Relaxed structures: P63/mmc Mo2GaC(10-10) on Fm-3m CaTe(100)

2 cells of Mo2GaC(10-10) on 4 of CaTe(100), with [1-210] along [001]; the film is strained by +4.4% and −2.9% in the plane and +0.0% along its normal. The learned potential PET-MAD placed the film on the substrate, for up to three pairs of terminations. DFT then relaxed up to 6 Å on each side of the interface, with the rest of the substrate held and the rest of the film rigid, and the same atoms of each slab alone.

The interface (20 C, 24 Ca, 20 Ga, 40 Mo and 24 Te atoms), relaxed in r2SCAN+rVV10:
128
Lattice="4.497 4.497 0 -8.994 8.994 0 0 0 44.8" pbc="T T F"
Te -4.494 4.496 6.693
Te 0.003 4.496 6.693
Te -8.991 8.993 6.693
Te -4.494 8.993 6.693
Ca -2.244 2.248 6.857
Ca -6.741 6.745 6.857
Ca -2.244 6.745 6.857
Ca -6.741 11.242 6.857
Te -2.246 2.25 9.95
Te 2.251 2.25 9.95
Ca -4.49 4.5 9.898
Ca 0.007 4.5 9.898
Te -6.743 6.747 9.95
Te -2.246 6.747 9.95
Ca -8.987 8.997 9.898
Ca -4.49 8.997 9.898
Te 0 0 13.103
Ca -2.248 2.248 13.103
Ca 2.249 2.248 13.103
Te -4.497 4.497 13.103
Te 0 4.497 13.103
Ca -6.746 6.745 13.103
Ca -2.248 6.745 13.103
Te -4.497 8.994 13.103
Ca 0 0 16.283
Te -2.248 2.248 16.283
Te 2.249 2.248 16.283
Ca -4.497 4.497 16.283
Ca 0 4.497 16.283
Te -6.746 6.745 16.283
Te -2.248 6.745 16.283
Ca -4.497 8.994 16.283
Ca -2.211 6.707 19.383
Te -4.477 8.972 19.423
Te -0.023 9.015 19.422
Ca -2.288 11.28 19.384
Ca -2.177 2.18 19.509
Ca 2.179 2.322 19.508
Te -0.032 4.532 19.499
Te -8.959 8.964 19.5
Ca 0.218 8.768 22.421
Ca -4.726 9.215 22.421
Te 2.15 2.341 22.666
Te -2.152 6.641 22.724
Te 2.34 6.649 22.666
Te -2.35 11.336 22.725
Ca 0.035 4.457 23.331
Ca 4.457 4.531 23.32
Ga -3.432 7.92 24.908
Ga -1.072 10.056 24.915
Mo -2.995 5.327 25.274
Mo -0.84 7.482 25.274
Mo -6.006 8.153 25.273
Mo -3.665 10.494 25.274
C -0.958 5.444 25.806
C -3.547 12.531 25.806
C 1.184 7.8 25.872
C -5.688 10.175 25.873
Mo -1.454 3.671 26.825
Mo 0.816 5.941 26.825
Mo -7.547 9.807 26.826
Mo -5.319 12.034 26.826
Ga -4.499 6.741 27.058
Ga -2.254 8.986 27.058
Ga 1.122 3.365 27.573
Ga 3.368 5.616 27.574
Mo -1.878 6.364 27.673
Mo 0.356 8.628 27.702
Mo -4.86 9.348 27.703
Mo -2.625 11.61 27.673
C -2.192 4.426 28.542
C 0.06 6.677 28.542
C -6.81 9.051 28.543
C -4.563 11.298 28.543
Mo -0.308 4.793 29.471
Mo 1.945 7.037 29.481
Ga -3.369 7.858 29.47
Ga -1.133 10.119 29.469
Mo -6.449 10.936 29.483
Mo -4.196 13.182 29.472
Ga -0.005 2.241 30.3
Ga 2.244 4.489 30.3
Mo -3.053 5.286 30.331
Mo -0.804 7.535 30.331
Mo -5.947 8.193 30.332
Mo -3.698 10.442 30.332
C -1.127 5.614 31.2
C 1.121 7.863 31.2
C -5.622 10.111 31.201
C -3.374 12.359 31.201
Mo -1.454 3.695 32.069
Mo 0.795 5.943 32.069
Ga -4.499 6.74 32.107
Ga -2.251 8.989 32.107
Mo -7.549 9.781 32.071
Mo -5.3 12.03 32.071
Ga 1.121 3.366 32.895
Ga 3.369 5.615 32.895
Mo -1.972 6.462 32.92
Mo 0.276 8.71 32.92
Mo -4.778 9.265 32.926
Mo -2.529 11.514 32.926
C -2.334 4.574 33.847
C -0.086 6.822 33.847
C -6.664 8.904 33.85
C -4.415 11.152 33.85
Mo -0.358 4.847 34.644
Mo 1.891 7.096 34.644
Mo -6.389 10.88 34.644
Mo -4.141 13.129 34.644
Ga -3.376 7.869 35.006
Ga -1.127 10.118 35.006
Ga -0.002 2.242 35.285
Ga 2.246 4.49 35.285
Mo -2.998 5.244 35.624
Mo -0.75 7.492 35.624
Mo -5.997 8.236 35.625
Mo -3.749 10.485 35.625
C -1.136 5.625 36.595
C 1.113 7.873 36.595
C -5.614 10.103 36.598
C -3.365 12.351 36.598
Mo -1.336 3.575 37.033
Mo 0.912 5.823 37.033
Mo -7.663 9.908 37.04
Mo -5.415 12.156 37.04
Ga 1.124 3.369 38.129
Ga 3.373 5.617 38.129

The strained slab of P63/mmc Mo2GaC(10-10) alone (20 C, 20 Ga and 40 Mo atoms), relaxed in r2SCAN+rVV10:
80
Lattice="4.497 4.497 0 -8.994 8.994 0 0 0 26.88" pbc="T T F"
Ga -3.379 7.862 6.623
Ga -1.131 10.111 6.623
Mo -3.121 5.355 7.563
Mo -0.873 7.603 7.563
Mo -5.886 8.121 7.563
Mo -3.638 10.37 7.563
C -1.097 5.579 8.054
C 1.152 7.827 8.054
C -5.662 10.145 8.055
C -3.414 12.394 8.055
Mo -1.48 3.714 9.042
Mo 0.768 5.962 9.042
Mo -7.527 9.762 9.043
Mo -5.279 12.01 9.043
Ga -4.504 6.738 9.221
Ga -2.256 8.986 9.221
Ga 1.118 3.365 9.737
Ga 3.366 5.613 9.737
Mo -1.889 6.371 9.957
Mo 0.359 8.619 9.957
Mo -4.87 9.353 9.958
Mo -2.621 11.602 9.958
C -2.182 4.414 10.785
C 0.066 6.663 10.785
C -6.826 9.061 10.786
C -4.577 11.309 10.786
Mo -0.29 4.771 11.717
Mo 1.958 7.019 11.717
Ga -3.379 7.862 11.671
Ga -1.131 10.111 11.671
Mo -6.469 10.952 11.719
Mo -4.221 13.2 11.719
Ga -0.008 2.239 12.537
Ga 2.24 4.488 12.537
Mo -3.056 5.285 12.567
Mo -0.808 7.533 12.567
Mo -5.95 8.192 12.569
Mo -3.702 10.44 12.569
C -1.131 5.613 13.436
C 1.118 7.861 13.436
C -5.626 10.109 13.437
C -3.377 12.358 13.437
Mo -1.457 3.693 14.305
Mo 0.792 5.942 14.305
Ga -4.503 6.739 14.343
Ga -2.254 8.987 14.343
Mo -7.552 9.78 14.307
Mo -5.304 12.028 14.307
Ga 1.118 3.365 15.132
Ga 3.366 5.613 15.132
Mo -1.976 6.46 15.157
Mo 0.273 8.709 15.157
Mo -4.781 9.264 15.162
Mo -2.533 11.512 15.162
C -2.338 4.572 16.083
C -0.089 6.821 16.083
C -6.667 8.902 16.087
C -4.418 11.151 16.087
Mo -0.361 4.846 16.881
Mo 1.887 7.094 16.881
Mo -6.393 10.879 16.881
Mo -4.144 13.127 16.881
Ga -3.379 7.868 17.243
Ga -1.131 10.116 17.243
Ga -0.006 2.24 17.521
Ga 2.243 4.489 17.521
Mo -3.002 5.242 17.86
Mo -0.753 7.491 17.86
Mo -6 8.235 17.862
Mo -3.752 10.484 17.862
C -1.139 5.624 18.831
C 1.109 7.872 18.831
C -5.617 10.101 18.834
C -3.369 12.35 18.834
Mo -1.34 3.573 19.269
Mo 0.909 5.822 19.269
Mo -7.667 9.906 19.276
Mo -5.418 12.155 19.276
Ga 1.121 3.367 20.366
Ga 3.369 5.616 20.366
